Relaxed structures: R-3m RbSmSe2(10-11) on I4/mmm Ba2SnO4(001)

4 cells of RbSmSe2(10-11) on 8 of Ba2SnO4(001), with [01-1-1] along [010]; the film is strained by +0.9% and −0.9% in the plane and +0.5% along its normal. The learned potential PET-MAD placed the film on the substrate, for up to three pairs of terminations. DFT then relaxed up to 6 Å on each side of the interface, with the rest of the substrate held and the rest of the film rigid, and the same atoms of each slab alone.

The interface (48 Ba, 96 O, 20 Rb, 40 Se, 20 Sm and 24 Sn atoms), relaxed in r2SCAN+rVV10:
248
Lattice="-8.2876 0 0 -4.1438 -16.5752 0 0 0 51.2" pbc="T T F"
O -8.292 -16.572 6.559
O -4.148 -16.572 6.559
O -8.292 -12.428 6.559
O -4.148 -12.428 6.559
O -8.292 -8.284 6.559
O -4.148 -8.284 6.559
O -8.292 -4.14 6.559
O -4.148 -4.14 6.559
Ba -10.359 -14.503 6.656
Ba -6.215 -14.503 6.656
Ba -10.359 -10.359 6.656
Ba -6.215 -10.359 6.656
Ba -6.215 -6.215 6.656
Ba -2.071 -6.215 6.656
Ba -6.215 -2.072 6.656
Ba -2.071 -2.072 6.656
O -8.29 -14.502 8.601
O -4.146 -14.502 8.601
O -10.362 -12.431 8.6
Sn -8.291 -12.43 8.598
O -6.219 -12.431 8.6
Sn -4.148 -12.43 8.598
O -8.29 -10.358 8.601
O -4.146 -10.358 8.601
Sn -8.291 -8.287 8.598
O -6.219 -8.287 8.6
Sn -4.148 -8.287 8.598
O -2.075 -8.287 8.6
O -8.29 -6.214 8.601
O -4.146 -6.214 8.601
Sn -8.291 -4.143 8.598
O -6.219 -4.143 8.6
Sn -4.148 -4.143 8.598
O -2.075 -4.143 8.6
O -8.29 -2.07 8.601
O -4.146 -2.07 8.601
O -6.219 0.001 8.6
Sn -4.147 0.001 8.598
O -2.075 0.001 8.6
Sn -0.004 0.001 8.598
Ba -10.364 -14.504 10.543
Ba -6.22 -14.504 10.543
Ba -10.364 -10.36 10.543
Ba -6.22 -10.36 10.543
Ba -6.22 -6.216 10.543
Ba -2.076 -6.216 10.543
Ba -6.22 -2.072 10.543
Ba -2.076 -2.072 10.543
O -8.288 -16.57 10.667
O -4.145 -16.57 10.667
O -8.288 -12.427 10.667
O -4.145 -12.427 10.667
O -8.288 -8.283 10.667
O -4.145 -8.283 10.667
O -8.288 -4.139 10.667
O -4.145 -4.139 10.667
O -10.36 -14.503 13.163
O -6.216 -14.503 13.163
O -10.36 -10.36 13.163
O -6.216 -10.36 13.163
O -6.216 -6.216 13.163
O -2.072 -6.216 13.163
O -6.216 -2.072 13.163
O -2.072 -2.072 13.163
Ba -8.288 -12.431 13.288
Ba -4.144 -12.431 13.288
Ba -8.288 -8.288 13.288
Ba -4.144 -8.288 13.288
Ba -8.288 -4.144 13.288
Ba -4.144 -4.144 13.288
Ba -4.144 0 13.288
Ba 0 0 13.288
Sn -10.36 -14.503 15.234
O -8.288 -14.503 15.234
Sn -6.216 -14.503 15.234
O -4.144 -14.503 15.234
O -10.36 -12.431 15.234
O -6.216 -12.431 15.234
Sn -10.36 -10.36 15.234
O -8.288 -10.36 15.234
Sn -6.216 -10.36 15.234
O -4.144 -10.36 15.234
O -6.216 -8.288 15.234
O -2.072 -8.288 15.234
O -8.288 -6.216 15.234
Sn -6.216 -6.216 15.234
O -4.144 -6.216 15.234
Sn -2.072 -6.216 15.234
O -6.216 -4.144 15.234
O -2.072 -4.144 15.234
O -8.288 -2.072 15.234
Sn -6.216 -2.072 15.234
O -4.144 -2.072 15.234
Sn -2.072 -2.072 15.234
O -6.216 0 15.234
O -2.072 0 15.234
Ba -8.288 -12.431 17.18
Ba -4.144 -12.431 17.18
Ba -8.288 -8.288 17.18
Ba -4.144 -8.288 17.18
Ba -8.288 -4.144 17.18
Ba -4.144 -4.144 17.18
Ba -4.144 0 17.18
Ba 0 0 17.18
O -10.36 -14.503 17.305
O -6.216 -14.503 17.305
O -10.36 -10.36 17.305
O -6.216 -10.36 17.305
O -6.216 -6.216 17.305
O -2.072 -6.216 17.305
O -6.216 -2.072 17.305
O -2.072 -2.072 17.305
O -4.169 -16.568 19.781
O -8.247 -12.428 19.812
O -4.192 -12.416 19.823
O -8.283 -8.317 19.785
O -4.14 -8.272 19.814
O -4.13 -4.151 19.832
O -8.288 -4.134 19.805
O -4.125 -0.03 19.8
Ba -10.361 -14.494 19.907
Ba -6.22 -14.488 19.932
Ba -10.369 -10.365 19.926
Ba -6.206 -10.378 19.936
Ba -6.192 -6.206 19.931
Ba -2.087 -6.205 19.928
Ba -6.199 -2.092 19.925
Ba -2.086 -2.088 19.929
O -8.299 -14.509 21.84
O -10.365 -12.437 21.814
Sn -8.275 -8.306 21.831
O -8.282 -6.22 21.837
O -6.223 -0.005 21.81
Sn -0.009 -0.001 21.834
O -4.145 -14.5 21.856
Sn -8.296 -12.442 21.89
Sn -4.148 -12.421 21.905
O -8.294 -10.376 21.893
O -4.136 -10.352 21.892
O -10.358 -8.292 21.86
O -6.21 -8.286 21.866
Sn -4.148 -8.276 21.889
O -4.137 -6.211 21.908
Sn -4.133 -4.151 21.928
Sn -8.283 -4.138 21.869
O -6.203 -4.147 21.886
O -2.071 -4.149 21.909
O -8.28 -2.066 21.861
O -4.149 -2.084 21.905
Sn -4.142 -0.011 21.864
O -2.071 -0.007 21.889
O -6.221 -12.43 21.973
Ba -10.418 -14.589 23.695
Ba -10.379 -10.306 23.8
Ba -1.932 -6.311 23.792
Ba -6.297 -6.229 23.829
Ba -6.237 -2.041 23.81
Ba -2 -2.007 23.843
O -12.388 -16.569 23.884
O -8.344 -16.553 23.892
Ba -6.219 -14.539 23.853
O -8.389 -12.479 23.939
Ba -6.244 -10.319 23.869
O -8.286 -8.266 23.854
O -4.133 -8.292 23.936
O -8.263 -4.148 23.896
O -4.041 -12.432 23.953
O -4.16 -4.141 24
Rb -9.192 -12.875 26.413
Rb -3.38 -4.529 26.47
Se -8.467 -6.2 27.109
Se -6.399 -14.463 27.245
Se -7.375 -10.334 27.178
Se -1.305 -2.069 27.243
Sm -4.47 -16.229 28.31
Sm -6.554 -7.915 28.343
Sm -7.639 -3.792 28.348
Sm -5.429 -12.045 28.354
Se -11.38 -13.68 29.111
Se -4.182 -9.503 29.148
Se -5.239 -5.369 29.138
Se -6.284 -1.276 29.089
Rb -8.454 -15.17 29.847
Rb -2.247 -6.836 29.817
Rb -9.493 -10.89 29.887
Rb -3.318 -2.592 29.941
Se -5.469 -16.475 30.938
Se -6.513 -12.346 30.933
Se -7.565 -8.189 30.948
Se -8.619 -4.066 30.959
Sm -4.202 -13.958 31.843
Sm -5.247 -9.816 31.842
Sm -7.325 -1.53 31.835
Sm -6.289 -5.674 31.86
Se -10.311 -15.633 32.818
Se -3.059 -11.489 32.818
Se -4.096 -7.345 32.818
Se -5.131 -3.201 32.818
Rb -8.339 -12.804 33.684
Rb -9.375 -8.66 33.684
Rb -2.124 -4.516 33.684
Rb -3.159 -0.373 33.684
Se -5.33 -14.121 34.547
Se -6.366 -9.977 34.547
Se -7.402 -5.833 34.547
Se -8.438 -1.69 34.547
Sm -11.426 -15.841 35.526
Sm -4.175 -11.697 35.526
Sm -5.211 -7.553 35.526
Sm -6.246 -3.409 35.526
Se -10.272 -13.412 36.506
Se -3.02 -9.269 36.506
Se -4.056 -5.125 36.506
Se -5.092 -0.981 36.506
Rb -7.264 -14.727 37.372
Rb -8.3 -10.584 37.372
Rb -9.336 -6.44 37.372
Rb -2.084 -2.296 37.372
Se -4.254 -16.044 38.235
Se -5.29 -11.9 38.235
Se -6.326 -7.757 38.235
Se -7.362 -3.613 38.235
Sm -11.387 -13.62 39.214
Sm -4.135 -9.476 39.214
Sm -5.171 -5.332 39.214
Sm -6.207 -1.188 39.214
Se -9.122 -15.229 40.048
Se -2.906 -6.941 40.048
Se -10.161 -11.102 40.059
Se -3.945 -2.814 40.059
Rb -7.148 -12.425 41.143
Rb -8.149 -8.39 41.105
Rb -9.22 -4.137 41.143
Rb -1.933 -0.102 41.105
Se -4.173 -13.881 41.91
Se -5.147 -9.746 41.867
Se -6.245 -5.593 41.91
Se -7.219 -1.458 41.867
Sm -10.11 -15.507 42.601
Sm -11.099 -11.32 42.647
Sm -3.894 -7.219 42.601
Sm -4.883 -3.033 42.647
Se -9.277 -13.116 43.787
Se -10.271 -8.903 43.754
Se -3.062 -4.828 43.787
Se -4.055 -0.615 43.754
Rb -6.455 -14.561 44.751
Rb -8.527 -6.273 44.751

The strained slab of R-3m RbSmSe2(10-11) alone (20 Rb, 40 Se and 20 Sm atoms), relaxed in r2SCAN+rVV10:
80
Lattice="-8.2876 0 0 -4.1438 -16.5752 0 0 0 32" pbc="T T F"
Rb -9.271 -13.046 6.706
Rb -3.064 -4.762 6.72
Se -6.446 -14.488 7.654
Se -7.524 -10.409 7.691
Se -8.52 -6.202 7.657
Se -1.313 -2.122 7.695
Sm -4.574 -16.265 8.83
Sm -6.646 -7.977 8.83
Sm -5.568 -12.082 8.868
Sm -7.643 -3.795 8.869
Se -11.457 -13.698 9.568
Se -4.276 -9.543 9.632
Se -5.242 -5.41 9.568
Se -6.349 -1.256 9.631
Rb -8.518 -15.165 10.35
Rb -9.586 -10.918 10.391
Rb -2.302 -6.875 10.355
Rb -3.371 -2.629 10.395
Se -5.556 -16.498 11.448
Se -7.628 -8.211 11.448
Se -6.594 -12.38 11.456
Se -8.666 -4.092 11.457
Sm -4.266 -13.983 12.334
Sm -5.321 -9.842 12.336
Sm -6.339 -5.696 12.334
Sm -7.393 -1.554 12.336
Se -10.382 -15.658 13.307
Se -3.131 -11.514 13.307
Se -4.167 -7.37 13.307
Se -5.203 -3.227 13.307
Rb -8.411 -12.829 14.174
Rb -9.446 -8.685 14.174
Rb -2.195 -4.542 14.174
Rb -3.231 -0.398 14.174
Se -5.401 -14.146 15.037
Se -6.437 -10.002 15.037
Se -7.473 -5.858 15.037
Se -8.509 -1.715 15.037
Sm -11.497 -15.866 16.015
Sm -4.246 -11.722 16.015
Sm -5.282 -7.578 16.015
Sm -6.318 -3.434 16.015
Se -10.343 -13.437 16.996
Se -3.091 -9.294 16.996
Se -4.127 -5.15 16.996
Se -5.163 -1.006 16.996
Rb -7.335 -14.752 17.862
Rb -8.371 -10.609 17.862
Rb -9.407 -6.465 17.862
Rb -2.155 -2.321 17.862
Se -4.325 -16.069 18.725
Se -5.361 -11.925 18.725
Se -6.397 -7.782 18.725
Se -7.433 -3.638 18.725
Sm -11.458 -13.645 19.704
Sm -4.206 -9.501 19.704
Sm -5.242 -5.357 19.704
Sm -6.278 -1.214 19.704
Se -9.193 -15.254 20.538
Se -10.232 -11.127 20.549
Se -2.977 -6.966 20.538
Se -4.016 -2.84 20.549
Rb -7.22 -12.45 21.633
Rb -8.22 -8.415 21.595
Rb -9.292 -4.162 21.633
Rb -2.004 -0.127 21.595
Se -4.245 -13.906 22.4
Se -5.218 -9.771 22.357
Se -6.316 -5.619 22.4
Se -7.29 -1.483 22.357
Sm -10.181 -15.532 23.09
Sm -2.882 -11.345 23.136
Sm -3.965 -7.244 23.09
Sm -4.954 -3.058 23.136
Se -10.342 -8.928 24.244
Se -4.126 -0.64 24.244
Se -9.349 -13.141 24.277
Se -3.133 -4.853 24.277
Rb -6.526 -14.586 25.241
Rb -8.598 -6.298 25.241
